Relaxed point defects in Sc2Rh3Si5 (C2/c)

Each is one defect in a periodic cell, named by the atoms that it adds and removes. Nearby atoms may have rearranged, and its site needn't be the most stable one. Unless it was free, the lattice is the bulk crystal's, which may come from another functional.

One interstitial H atom (HRh6Sc4Si10), relaxed in r2SCAN with the lattice free:
21
Lattice="-5.4115 5.7811 -0.0048 10.8463 0.0215 0.0711 -8.2657 -0.042 -4.9984" pbc="T T T"
Rh -2.057 4.113 -4.223
Si -6.913 4.533 -4.152
Sc -6.403 1.548 -3.857
Si -3.628 2.393 -3.918
Si -8.951 3.143 -3.757
Rh -3.443 0.061 -3.706
Si 1.912 0.141 -3.696
Sc -0.622 1.485 -3.643
Si -0.014 4.66 -3.254
Rh -4.919 4.126 -3.102
H -1.829 3.06 -2.905
Rh 2.01 1.604 -1.829
Si -2.79 1.179 -1.659
Si 6.089 2.62 -1.169
Si 0.645 3.37 -1.186
Sc -2.249 4.217 -1.207
Si -4.795 5.571 -1.216
Rh 0.636 5.76 -1.202
Sc 3.515 4.192 -1.107
Si 4.03 1.17 -0.848
Rh -0.778 1.606 -0.639
